Relaxed structures from a DFT study of H2O2 adsorbed on TiN(111), with a full layer of NH in the places of the next N

They can include metastable forms and reference structures, such as a clean host or a free molecule. Learned potentials proposed many of the starting structures, and made any amorphous part.

A slab (H14N48O14Ti48), relaxed in r2SCAN+rVV10 with the first 48 atoms held:
124
Lattice="10.3475 0 0 -5.1737 8.9612 0 0 0 27" pbc="T T F"
O 1.725 0 5
O 6.898 0 5
O -0.862 1.494 5
O 4.311 1.494 5
O 1.725 2.987 5
O 6.898 2.987 5
O -0.862 4.481 5
O 4.311 4.481 5
O -3.449 5.974 5
O 1.725 5.974 5
O -0.862 7.468 5
O 4.311 7.468 5
Ti 3.449 0 5.95
Ti 8.623 0 5.95
Ti 0.862 1.494 5.95
Ti 6.036 1.494 5.95
Ti -1.725 2.987 5.95
Ti 3.449 2.987 5.95
Ti 0.862 4.481 5.95
Ti 6.036 4.481 5.95
Ti -1.725 5.974 5.95
Ti 3.449 5.974 5.95
Ti -4.311 7.468 5.95
Ti 0.862 7.468 5.95
N 0 0 7.17
N 5.174 0 7.17
N 2.587 1.494 7.17
N 7.761 1.494 7.17
N 0 2.987 7.17
N 5.174 2.987 7.17
N -2.587 4.481 7.17
N 2.587 4.481 7.17
N 0 5.974 7.17
N 5.174 5.974 7.17
N -2.587 7.468 7.17
N 2.587 7.468 7.17
Ti 1.725 0 8.389
Ti 6.898 0 8.389
Ti -0.862 1.494 8.389
Ti 4.311 1.494 8.389
Ti 1.725 2.987 8.389
Ti 6.898 2.987 8.389
Ti -0.862 4.481 8.389
Ti 4.311 4.481 8.389
Ti -3.449 5.974 8.389
Ti 1.725 5.974 8.389
Ti -0.862 7.468 8.389
Ti 4.311 7.468 8.389
N 3.449 0 9.61
N 8.624 0 9.611
N 0.862 1.494 9.611
N 6.037 1.495 9.609
N -1.725 2.988 9.611
N 3.449 2.988 9.609
N 0.862 4.481 9.61
N 6.036 4.481 9.612
N -1.725 5.974 9.611
N 3.45 5.974 9.611
N -4.311 7.467 9.612
N 0.863 7.468 9.609
Ti 0 0.003 10.837
Ti 5.177 0.001 10.829
Ti 2.587 1.496 10.832
Ti 7.762 1.494 10.833
Ti 0 2.988 10.834
Ti 5.171 2.985 10.834
Ti -2.587 4.485 10.841
Ti 2.586 4.48 10.832
Ti 0.005 5.977 10.833
Ti 5.178 5.978 10.842
Ti -2.589 7.467 10.838
Ti 2.586 7.469 10.833
N 4.312 1.494 12.048
N 6.897 2.986 12.05
N 4.311 4.479 12.049
N -0.86 7.466 12.046
N 1.721 0 12.052
N 6.898 0 12.051
N -0.862 1.493 12.052
N 1.724 2.988 12.052
N -0.861 4.482 12.051
N -3.449 5.978 12.065
N 1.723 5.975 12.05
N 4.315 7.47 12.054
Ti 3.455 0.013 13.255
Ti 0.868 1.496 13.287
Ti 6.038 1.498 13.285
Ti -1.721 2.983 13.28
Ti 3.45 2.996 13.287
Ti 0.858 4.487 13.286
Ti 6.039 4.482 13.29
Ti -1.724 5.974 13.288
Ti 3.444 5.978 13.27
Ti -4.303 7.47 13.31
Ti 0.859 7.473 13.287
Ti 3.453 8.959 13.286
N 0.001 0.001 14.364
N 5.168 -0.001 14.353
N 2.59 1.492 14.352
N 7.761 1.492 14.354
N 0 2.987 14.355
N 5.173 2.987 14.357
N 2.588 4.483 14.354
N 7.765 4.47 14.35
N -0.002 5.977 14.36
N 5.168 5.969 14.36
N -2.584 7.465 14.371
N 2.587 7.466 14.353
H -2.349 7.699 15.334
H 10.336 0 15.378
H 2.6 1.487 15.367
H 7.753 1.488 15.369
H -0.012 2.986 15.369
H 5.177 2.987 15.372
H 7.789 4.422 15.364
H 2.571 4.48 15.368
H 5.01 5.942 15.362
H -0.032 5.978 15.375
H 2.568 7.452 15.367
H -0.009 8.957 15.368
H -3.395 6.292 15.854
O -3.463 6.042 16.804
O -2.535 6.99 17.398
H -3.151 7.557 17.879

A slab (H14N48O14Ti48), relaxed in r2SCAN+rVV10 with the first 48 atoms held:
124
Lattice="10.3475 0 0 -5.1737 8.9612 0 0 0 27" pbc="T T F"
O 1.725 0 5
O 6.898 0 5
O -0.862 1.494 5
O 4.311 1.494 5
O 1.725 2.987 5
O 6.898 2.987 5
O -0.862 4.481 5
O 4.311 4.481 5
O -3.449 5.974 5
O 1.725 5.974 5
O -0.862 7.468 5
O 4.311 7.468 5
Ti 3.449 0 5.95
Ti 8.623 0 5.95
Ti 0.862 1.494 5.95
Ti 6.036 1.494 5.95
Ti -1.725 2.987 5.95
Ti 3.449 2.987 5.95
Ti 0.862 4.481 5.95
Ti 6.036 4.481 5.95
Ti -1.725 5.974 5.95
Ti 3.449 5.974 5.95
Ti -4.311 7.468 5.95
Ti 0.862 7.468 5.95
N 0 0 7.17
N 5.174 0 7.17
N 2.587 1.494 7.17
N 7.761 1.494 7.17
N 0 2.987 7.17
N 5.174 2.987 7.17
N -2.587 4.481 7.17
N 2.587 4.481 7.17
N 0 5.974 7.17
N 5.174 5.974 7.17
N -2.587 7.468 7.17
N 2.587 7.468 7.17
Ti 1.725 0 8.389
Ti 6.898 0 8.389
Ti -0.862 1.494 8.389
Ti 4.311 1.494 8.389
Ti 1.725 2.987 8.389
Ti 6.898 2.987 8.389
Ti -0.862 4.481 8.389
Ti 4.311 4.481 8.389
Ti -3.449 5.974 8.389
Ti 1.725 5.974 8.389
Ti -0.862 7.468 8.389
Ti 4.311 7.468 8.389
N 3.45 -0.001 9.611
N 8.623 0 9.611
N 0.862 1.493 9.61
N 6.037 1.493 9.61
N -1.725 2.988 9.609
N 3.45 2.988 9.609
N 0.863 4.482 9.609
N 6.036 4.482 9.611
N -1.725 5.975 9.611
N 3.45 5.974 9.612
N -4.312 7.468 9.612
N 0.863 7.468 9.611
Ti 5.174 0.001 10.833
Ti 2.588 1.494 10.832
Ti 7.76 1.498 10.833
Ti -0.001 2.99 10.829
Ti 5.174 2.986 10.832
Ti -2.586 4.48 10.833
Ti 2.586 4.477 10.834
Ti 0 5.975 10.832
Ti 5.174 5.979 10.842
Ti -2.585 7.469 10.837
Ti 2.591 7.47 10.841
Ti -5.173 8.959 10.838
N 9.482 1.494 12.046
N 1.725 2.988 12.048
N 6.899 2.986 12.05
N 4.31 4.48 12.049
N 1.724 5.973 12.05
N 6.899 0.002 12.05
N 4.312 1.494 12.051
N -0.862 4.481 12.051
N -3.449 5.979 12.053
N -0.863 7.468 12.051
N 4.314 7.47 12.064
N -3.448 8.958 12.051
Ti 3.448 0.007 13.287
Ti 8.623 0.001 13.29
Ti 0.87 1.505 13.256
Ti 6.043 1.493 13.286
Ti -1.719 2.987 13.286
Ti 3.456 2.993 13.287
Ti 0.864 4.485 13.285
Ti 6.041 4.478 13.271
Ti -1.729 5.977 13.286
Ti 3.449 5.977 13.29
Ti -4.314 7.476 13.309
Ti 0.856 7.469 13.279
N 2.575 7.465 14.35
N 5.174 -0.001 14.354
N 10.343 0 14.372
N 2.584 1.495 14.352
N 7.764 1.493 14.36
N 0.002 2.981 14.353
N 5.175 2.989 14.354
N 2.587 4.48 14.357
N 7.759 4.48 14.353
N -0.001 5.974 14.354
N 5.172 5.966 14.358
N -2.587 7.469 14.363
H 0.09 0.314 15.335
H 2.575 1.502 15.367
H 7.779 1.47 15.375
H 0 2.977 15.368
H 5.18 2.973 15.368
H 2.584 4.484 15.372
H 7.755 4.457 15.367
H 5.225 5.824 15.362
H -0.002 5.965 15.368
H -2.579 7.458 15.378
H 2.51 7.463 15.363
H 0.004 8.95 15.369
H 4.529 7.674 15.85
O 4.35 7.478 16.798
O 4.744 8.734 17.412
H -4.804 8.456 17.877

A slab (H14N48O14Ti48), relaxed in r2SCAN+rVV10 with the first 48 atoms held:
124
Lattice="10.3475 0 0 -5.1737 8.9612 0 0 0 27" pbc="T T F"
O 1.725 0 5
O 6.898 0 5
O -0.862 1.494 5
O 4.311 1.494 5
O 1.725 2.987 5
O 6.898 2.987 5
O -0.862 4.481 5
O 4.311 4.481 5
O -3.449 5.974 5
O 1.725 5.974 5
O -0.862 7.468 5
O 4.311 7.468 5
Ti 3.449 0 5.95
Ti 8.623 0 5.95
Ti 0.862 1.494 5.95
Ti 6.036 1.494 5.95
Ti -1.725 2.987 5.95
Ti 3.449 2.987 5.95
Ti 0.862 4.481 5.95
Ti 6.036 4.481 5.95
Ti -1.725 5.974 5.95
Ti 3.449 5.974 5.95
Ti -4.311 7.468 5.95
Ti 0.862 7.468 5.95
N 0 0 7.17
N 5.174 0 7.17
N 2.587 1.494 7.17
N 7.761 1.494 7.17
N 0 2.987 7.17
N 5.174 2.987 7.17
N -2.587 4.481 7.17
N 2.587 4.481 7.17
N 0 5.974 7.17
N 5.174 5.974 7.17
N -2.587 7.468 7.17
N 2.587 7.468 7.17
Ti 1.725 0 8.389
Ti 6.898 0 8.389
Ti -0.862 1.494 8.389
Ti 4.311 1.494 8.389
Ti 1.725 2.987 8.389
Ti 6.898 2.987 8.389
Ti -0.862 4.481 8.389
Ti 4.311 4.481 8.389
Ti -3.449 5.974 8.389
Ti 1.725 5.974 8.389
Ti -0.862 7.468 8.389
Ti 4.311 7.468 8.389
N 3.449 -0.001 9.611
N 8.623 0.001 9.61
N 0.862 1.493 9.611
N 6.036 1.494 9.61
N -1.725 2.988 9.611
N 3.449 2.987 9.609
N 0.862 4.481 9.609
N 6.036 4.481 9.611
N -1.725 5.975 9.612
N 3.45 5.975 9.61
N -4.311 7.468 9.612
N 0.862 7.468 9.609
Ti -0.001 0.002 10.836
Ti 5.175 0.001 10.833
Ti 2.588 1.496 10.834
Ti 7.762 1.494 10.833
Ti 0 2.989 10.833
Ti 5.171 2.985 10.833
Ti -2.589 4.484 10.841
Ti 2.585 4.479 10.829
Ti 0.005 5.976 10.834
Ti 5.176 5.977 10.838
Ti -2.59 7.467 10.842
Ti 2.587 7.47 10.831
N 4.313 4.478 12.046
N 1.725 5.975 12.048
N -0.861 7.467 12.05
N 6.899 0.001 12.052
N -0.862 1.493 12.052
N 4.312 1.496 12.051
N 1.725 2.988 12.051
N 6.897 2.987 12.05
N -0.861 4.482 12.05
N 6.896 5.976 12.065
N 4.314 7.471 12.05
N -3.453 8.96 12.054
Ti 3.456 0.01 13.272
Ti 8.623 -0.001 13.287
Ti 0.868 1.493 13.286
Ti 6.039 1.504 13.287
Ti -1.717 2.986 13.279
Ti 3.452 2.996 13.287
Ti 0.864 4.484 13.285
Ti 6.041 4.485 13.292
Ti -1.72 5.977 13.289
Ti 3.441 5.979 13.255
Ti -4.31 7.467 13.307
Ti 0.861 7.474 13.286
N 0 0 14.363
N 5.173 0.002 14.354
N 2.589 1.494 14.353
N 7.762 1.495 14.354
N 0.002 2.987 14.354
N 5.174 2.991 14.36
N -2.579 4.473 14.351
N 2.592 4.486 14.353
N 0.002 5.976 14.358
N 5.176 5.971 14.372
N -2.579 7.473 14.359
N 2.589 7.465 14.352
H 4.838 5.899 15.329
H 5.169 0.003 15.368
H 10.338 0.001 15.378
H 2.593 1.493 15.368
H 7.754 1.494 15.369
H -0.006 2.982 15.369
H 5.171 3.008 15.375
H 7.789 4.41 15.364
H 2.582 4.48 15.368
H -0.014 5.963 15.372
H 2.571 7.443 15.367
H -2.5 7.574 15.365
H 6.58 6.051 15.852
O 6.83 6 16.803
O 5.532 5.754 17.407
H 5.388 6.596 17.858

A slab (H14N48O14Ti48), relaxed in r2SCAN+rVV10 with the first 48 atoms held:
124
Lattice="10.3475 0 0 -5.1737 8.9612 0 0 0 27" pbc="T T F"
O 1.725 0 5
O 6.898 0 5
O -0.862 1.494 5
O 4.311 1.494 5
O 1.725 2.987 5
O 6.898 2.987 5
O -0.862 4.481 5
O 4.311 4.481 5
O -3.449 5.974 5
O 1.725 5.974 5
O -0.862 7.468 5
O 4.311 7.468 5
Ti 3.449 0 5.95
Ti 8.623 0 5.95
Ti 0.862 1.494 5.95
Ti 6.036 1.494 5.95
Ti -1.725 2.987 5.95
Ti 3.449 2.987 5.95
Ti 0.862 4.481 5.95
Ti 6.036 4.481 5.95
Ti -1.725 5.974 5.95
Ti 3.449 5.974 5.95
Ti -4.311 7.468 5.95
Ti 0.862 7.468 5.95
N 0 0 7.17
N 5.174 0 7.17
N 2.587 1.494 7.17
N 7.761 1.494 7.17
N 0 2.987 7.17
N 5.174 2.987 7.17
N -2.587 4.481 7.17
N 2.587 4.481 7.17
N 0 5.974 7.17
N 5.174 5.974 7.17
N -2.587 7.468 7.17
N 2.587 7.468 7.17
Ti 1.725 0 8.389
Ti 6.898 0 8.389
Ti -0.862 1.494 8.389
Ti 4.311 1.494 8.389
Ti 1.725 2.987 8.389
Ti 6.898 2.987 8.389
Ti -0.862 4.481 8.389
Ti 4.311 4.481 8.389
Ti -3.449 5.974 8.389
Ti 1.725 5.974 8.389
Ti -0.862 7.468 8.389
Ti 4.311 7.468 8.389
N 3.449 0.001 9.612
N 8.623 0 9.611
N 0.863 1.494 9.611
N 6.036 1.493 9.612
N -1.724 2.987 9.61
N 3.449 2.986 9.612
N 0.863 4.481 9.609
N 6.035 4.481 9.61
N -1.724 5.975 9.61
N 3.449 5.975 9.611
N -4.311 7.468 9.611
N 0.863 7.469 9.611
Ti 0.002 0 10.84
Ti 5.173 0.001 10.838
Ti 2.588 1.492 10.839
Ti 7.763 1.494 10.834
Ti 0 2.992 10.833
Ti 5.175 2.99 10.836
Ti 2.586 4.482 10.832
Ti 7.759 4.479 10.829
Ti 0.001 5.975 10.834
Ti 5.173 5.971 10.833
Ti -2.587 7.471 10.837
Ti 2.588 7.47 10.834
N 1.724 2.99 12.049
N -0.861 4.481 12.048
N 6.897 5.973 12.046
N 1.728 0 12.059
N 6.899 0.001 12.051
N -0.863 1.495 12.051
N 4.309 1.489 12.056
N 6.898 2.989 12.051
N 4.313 4.482 12.051
N 1.725 5.974 12.051
N -0.862 7.472 12.053
N 4.311 7.468 12.051
Ti 3.445 -0.001 13.31
Ti 8.62 0.006 13.29
Ti 0.861 1.498 13.279
Ti 6.035 1.497 13.284
Ti -1.721 2.992 13.282
Ti 3.457 2.994 13.276
Ti 0.87 4.484 13.291
Ti 6.045 4.488 13.29
Ti -1.714 5.975 13.261
Ti 3.456 5.98 13.282
Ti -4.312 7.477 13.281
Ti 0.863 7.47 13.285
N 5.179 0.001 14.359
N 10.343 0.004 14.353
N 2.588 1.502 14.362
N 7.761 1.496 14.355
N 0.003 2.988 14.357
N 5.176 2.991 14.353
N -2.583 4.489 14.355
N 2.591 4.48 14.356
N 0.001 5.973 14.352
N 5.18 5.978 14.358
N -2.588 7.466 14.373
N 2.588 7.469 14.355
H -2.655 7.129 15.33
H 7.747 1.493 15.37
H 2.522 1.646 15.365
H -0.012 2.985 15.371
H 5.161 2.965 15.367
H -2.57 4.473 15.37
H 2.588 4.481 15.37
H -0.037 5.983 15.366
H 5.162 5.958 15.373
H 2.57 7.455 15.369
H -5.169 8.96 15.367
H 0.033 8.952 15.374
H -2.087 8.75 15.937
O -1.92 8.918 16.89
O -2.195 7.601 17.442
H -3.01 7.784 17.928

A slab (H14N48O14Ti48), relaxed in r2SCAN+rVV10 with the first 48 atoms held:
124
Lattice="10.3475 0 0 -5.1737 8.9612 0 0 0 27" pbc="T T F"
O 1.725 0 5
O 6.898 0 5
O -0.862 1.494 5
O 4.311 1.494 5
O 1.725 2.987 5
O 6.898 2.987 5
O -0.862 4.481 5
O 4.311 4.481 5
O -3.449 5.974 5
O 1.725 5.974 5
O -0.862 7.468 5
O 4.311 7.468 5
Ti 3.449 0 5.95
Ti 8.623 0 5.95
Ti 0.862 1.494 5.95
Ti 6.036 1.494 5.95
Ti -1.725 2.987 5.95
Ti 3.449 2.987 5.95
Ti 0.862 4.481 5.95
Ti 6.036 4.481 5.95
Ti -1.725 5.974 5.95
Ti 3.449 5.974 5.95
Ti -4.311 7.468 5.95
Ti 0.862 7.468 5.95
N 0 0 7.17
N 5.174 0 7.17
N 2.587 1.494 7.17
N 7.761 1.494 7.17
N 0 2.987 7.17
N 5.174 2.987 7.17
N -2.587 4.481 7.17
N 2.587 4.481 7.17
N 0 5.974 7.17
N 5.174 5.974 7.17
N -2.587 7.468 7.17
N 2.587 7.468 7.17
Ti 1.725 0 8.389
Ti 6.898 0 8.389
Ti -0.862 1.494 8.389
Ti 4.311 1.494 8.389
Ti 1.725 2.987 8.389
Ti 6.898 2.987 8.389
Ti -0.862 4.481 8.389
Ti 4.311 4.481 8.389
Ti -3.449 5.974 8.389
Ti 1.725 5.974 8.389
Ti -0.862 7.468 8.389
Ti 4.311 7.468 8.389
N 3.449 0.001 9.611
N 8.623 0 9.609
N 0.864 1.494 9.611
N 6.036 1.494 9.61
N -1.724 2.988 9.609
N 3.449 2.988 9.612
N 0.863 4.481 9.611
N 6.035 4.481 9.611
N -1.725 5.974 9.61
N 3.449 5.974 9.612
N -4.312 7.467 9.611
N 0.862 7.468 9.609
Ti 0.001 0.001 10.833
Ti 5.174 -0.001 10.831
Ti 2.587 1.493 10.838
Ti 7.764 1.495 10.829
Ti -0.002 2.988 10.833
Ti 5.172 2.989 10.838
Ti -2.582 4.48 10.832
Ti 2.59 4.479 10.842
Ti 0 5.976 10.832
Ti 5.173 5.972 10.841
Ti -2.587 7.469 10.834
Ti 2.584 7.472 10.834
N 6.899 0 12.048
N 6.901 2.99 12.045
N 1.725 5.976 12.049
N 1.725 0.001 12.052
N -0.862 1.495 12.051
N 4.308 1.495 12.051
N 1.728 2.985 12.054
N -0.863 4.481 12.05
N 4.311 4.478 12.064
N -3.448 5.973 12.05
N -0.862 7.468 12.052
N 4.31 7.469 12.05
Ti 3.455 0.005 13.287
Ti 8.625 0.004 13.284
Ti 0.866 1.502 13.286
Ti 6.042 1.488 13.255
Ti 3.458 2.993 13.31
Ti 8.619 2.989 13.287
Ti 0.857 4.485 13.271
Ti 6.037 4.489 13.289
Ti -1.728 5.975 13.286
Ti 3.452 5.981 13.289
Ti -4.308 7.48 13.28
Ti 0.864 7.466 13.287
N 5.178 5.987 14.35
N 0 0.003 14.354
N 5.177 0.004 14.352
N 2.588 1.494 14.363
N 7.754 1.496 14.353
N 0 2.99 14.353
N 5.176 2.992 14.372
N 2.581 4.486 14.36
N 7.758 4.479 14.36
N 0.001 5.973 14.354
N -2.587 7.469 14.355
N 2.586 7.469 14.358
H 5.412 2.74 15.329
H 2.577 1.478 15.377
H 7.75 1.481 15.368
H -0.018 2.987 15.367
H 2.429 4.5 15.363
H 7.729 4.46 15.375
H -0.015 5.958 15.368
H 5.204 6.02 15.364
H -2.598 7.451 15.369
H 2.59 7.452 15.372
H 0.014 8.951 15.367
H 5.166 8.951 15.369
H 4.378 4.154 15.85
O 4.308 4.408 16.799
O 5.228 3.457 17.399
H 4.607 2.896 17.88

A slab (H14N48O14Ti48), relaxed in r2SCAN+rVV10 with the first 48 atoms held:
124
Lattice="10.3475 0 0 -5.1737 8.9612 0 0 0 27" pbc="T T F"
O 1.725 0 5
O 6.898 0 5
O -0.862 1.494 5
O 4.311 1.494 5
O 1.725 2.987 5
O 6.898 2.987 5
O -0.862 4.481 5
O 4.311 4.481 5
O -3.449 5.974 5
O 1.725 5.974 5
O -0.862 7.468 5
O 4.311 7.468 5
Ti 3.449 0 5.95
Ti 8.623 0 5.95
Ti 0.862 1.494 5.95
Ti 6.036 1.494 5.95
Ti -1.725 2.987 5.95
Ti 3.449 2.987 5.95
Ti 0.862 4.481 5.95
Ti 6.036 4.481 5.95
Ti -1.725 5.974 5.95
Ti 3.449 5.974 5.95
Ti -4.311 7.468 5.95
Ti 0.862 7.468 5.95
N 0 0 7.17
N 5.174 0 7.17
N 2.587 1.494 7.17
N 7.761 1.494 7.17
N 0 2.987 7.17
N 5.174 2.987 7.17
N -2.587 4.481 7.17
N 2.587 4.481 7.17
N 0 5.974 7.17
N 5.174 5.974 7.17
N -2.587 7.468 7.17
N 2.587 7.468 7.17
Ti 1.725 0 8.389
Ti 6.898 0 8.389
Ti -0.862 1.494 8.389
Ti 4.311 1.494 8.389
Ti 1.725 2.987 8.389
Ti 6.898 2.987 8.389
Ti -0.862 4.481 8.389
Ti 4.311 4.481 8.389
Ti -3.449 5.974 8.389
Ti 1.725 5.974 8.389
Ti -0.862 7.468 8.389
Ti 4.311 7.468 8.389
N 0.863 1.485 9.613
N 6.038 1.496 9.608
N -1.718 2.977 9.598
N 3.456 3 9.598
N 0.863 4.481 9.607
N 6.036 4.489 9.612
N -1.731 5.981 9.61
N 3.455 5.979 9.613
N -4.312 7.469 9.614
N 0.852 7.469 9.598
N -1.731 8.959 9.611
N 3.457 8.959 9.613
Ti 2.609 1.532 10.801
Ti 7.776 1.491 10.829
Ti 0 2.974 10.824
Ti 5.174 3.003 10.825
Ti -2.567 4.448 10.794
Ti 2.596 4.487 10.827
Ti -0.007 5.984 10.82
Ti 2.547 7.471 10.802
Ti -0.009 8.956 10.822
Ti 5.198 6.018 10.886
Ti -2.63 7.475 10.876
Ti -5.151 8.926 10.885
N 1.741 0.032 12.035
N -0.858 1.49 12.048
N 4.307 1.495 12.039
N 1.726 2.984 12.042
N 6.902 2.995 12.041
N -0.865 4.482 12.033
N 4.317 4.488 12.045
N -3.43 5.942 12.025
N 1.728 5.98 12.042
N -0.866 7.471 12.037
N 4.277 7.471 12.036
N 1.729 8.958 12.043
Ti -1.768 5.991 13.231
Ti 0.876 1.46 13.257
Ti 6.04 1.491 13.271
Ti -1.722 2.991 13.302
Ti 3.457 2.999 13.303
Ti 0.861 4.493 13.28
Ti 6.06 4.526 13.264
Ti 3.486 6.011 13.255
Ti 0.855 7.467 13.302
Ti 3.487 8.932 13.262
Ti -1.768 8.956 13.252
N 5.183 0.007 14.328
N 2.593 1.502 14.341
N 7.751 1.499 14.328
N 0 3.006 14.332
N 5.176 2.978 14.328
N -2.58 4.48 14.335
N 2.582 4.478 14.328
N 0.006 5.968 14.328
N 2.583 7.468 14.34
N -0.08 0.148 14.526
N 5.096 5.838 14.504
N -2.417 7.469 14.487
Ti -4.294 7.47 15.08
H 5.145 0.035 15.342
H 7.706 1.468 15.342
H 0.033 3.033 15.346
H 5.248 2.961 15.34
H 2.523 4.525 15.341
H -2.508 4.596 15.346
H 4.826 5.339 15.349
H -0.143 5.905 15.333
H -1.849 7.407 15.331
H -0.367 0.653 15.362
H 2.579 1.465 15.355
H 2.592 7.454 15.355
O -4.197 7.396 16.741
O -1.996 5.868 17.103
H -2.82 6.421 17.095
H -1.839 5.673 18.03

A slab (H14N48O14Ti48), relaxed in rev-vdW-DF2 with the first 48 atoms held:
124
Lattice="10.362 0 0 -5.181 8.9737 0 0 0 27.0378" pbc="T T F"
O 1.727 0 5.007
O 6.908 0 5.007
O -0.863 1.496 5.007
O 4.317 1.496 5.007
O 1.727 2.991 5.007
O 6.908 2.991 5.007
O -0.863 4.487 5.007
O 4.317 4.487 5.007
O -3.454 5.982 5.007
O 1.727 5.982 5.007
O -0.863 7.479 5.007
O 4.317 7.479 5.007
Ti 3.454 0 5.958
Ti 8.635 0 5.958
Ti 0.863 1.496 5.958
Ti 6.045 1.496 5.958
Ti -1.727 2.991 5.958
Ti 3.454 2.991 5.958
Ti 0.863 4.487 5.958
Ti 6.045 4.487 5.958
Ti -1.727 5.982 5.958
Ti 3.454 5.982 5.958
Ti -4.317 7.479 5.958
Ti 0.863 7.479 5.958
N 0 0 7.18
N 5.181 0 7.18
N 2.591 1.496 7.18
N 7.772 1.496 7.18
N 0 2.991 7.18
N 5.181 2.991 7.18
N -2.591 4.487 7.18
N 2.591 4.487 7.18
N 0 5.982 7.18
N 5.181 5.982 7.18
N -2.591 7.479 7.18
N 2.591 7.479 7.18
Ti 1.727 0 8.401
Ti 6.908 0 8.401
Ti -0.863 1.496 8.401
Ti 4.317 1.496 8.401
Ti 1.727 2.991 8.401
Ti 6.908 2.991 8.401
Ti -0.863 4.487 8.401
Ti 4.317 4.487 8.401
Ti -3.454 5.982 8.401
Ti 1.727 5.982 8.401
Ti -0.863 7.479 8.401
Ti 4.317 7.479 8.401
N 3.454 0.001 9.624
N 8.636 0 9.623
N 0.865 1.496 9.624
N 6.044 1.497 9.623
N -1.726 2.992 9.622
N 3.454 2.992 9.625
N 0.865 4.487 9.625
N 6.044 4.488 9.624
N -1.727 5.983 9.623
N 3.454 5.982 9.625
N -4.318 7.478 9.624
N 0.864 7.478 9.622
Ti 0.001 0.002 10.849
Ti 5.181 0 10.847
Ti 7.775 1.498 10.845
Ti -0.002 2.992 10.848
Ti -2.585 4.487 10.848
Ti 0 5.986 10.848
Ti -2.59 7.48 10.85
Ti 2.588 7.483 10.85
Ti 2.591 1.496 10.854
Ti 5.179 2.994 10.854
Ti 2.594 4.486 10.857
Ti 5.181 5.981 10.857
N 1.728 0.002 12.068
N 6.908 0.001 12.064
N -0.863 1.497 12.067
N 4.314 1.498 12.068
N 1.731 2.99 12.07
N 6.91 2.994 12.062
N -0.865 4.488 12.066
N 4.317 4.484 12.081
N -3.452 5.982 12.066
N 1.727 5.985 12.065
N -0.864 7.479 12.068
N 4.317 7.48 12.066
Ti 3.46 0.004 13.302
Ti 8.637 0.002 13.299
Ti 0.867 1.505 13.301
Ti 6.05 1.488 13.271
Ti 3.463 2.997 13.329
Ti 8.63 2.993 13.302
Ti 0.857 4.49 13.284
Ti 6.045 4.495 13.303
Ti -1.732 5.983 13.301
Ti 3.457 5.989 13.304
Ti -4.314 7.49 13.296
Ti 0.864 7.476 13.302
N 0 0.004 14.38
N 5.184 0.004 14.378
N 2.591 1.496 14.389
N 7.764 1.498 14.379
N 0 2.995 14.379
N 5.183 2.997 14.399
N 2.584 4.493 14.386
N 7.768 4.486 14.386
N 0.001 5.981 14.38
N 5.186 5.997 14.374
N -2.59 7.48 14.38
N 2.59 7.479 14.384
H 2.581 1.48 15.413
H 7.764 1.482 15.403
H 5.431 2.747 15.364
H -0.018 2.994 15.403
H 2.418 4.512 15.397
H 7.742 4.47 15.411
H -0.016 5.969 15.403
H 5.206 6.023 15.398
H -2.601 7.465 15.404
H 2.594 7.465 15.408
H 0.015 8.966 15.402
H 5.174 8.965 15.404
H 4.364 4.146 15.885
O 4.311 4.432 16.839
O 5.285 3.514 17.444
H 4.69 2.967 17.991
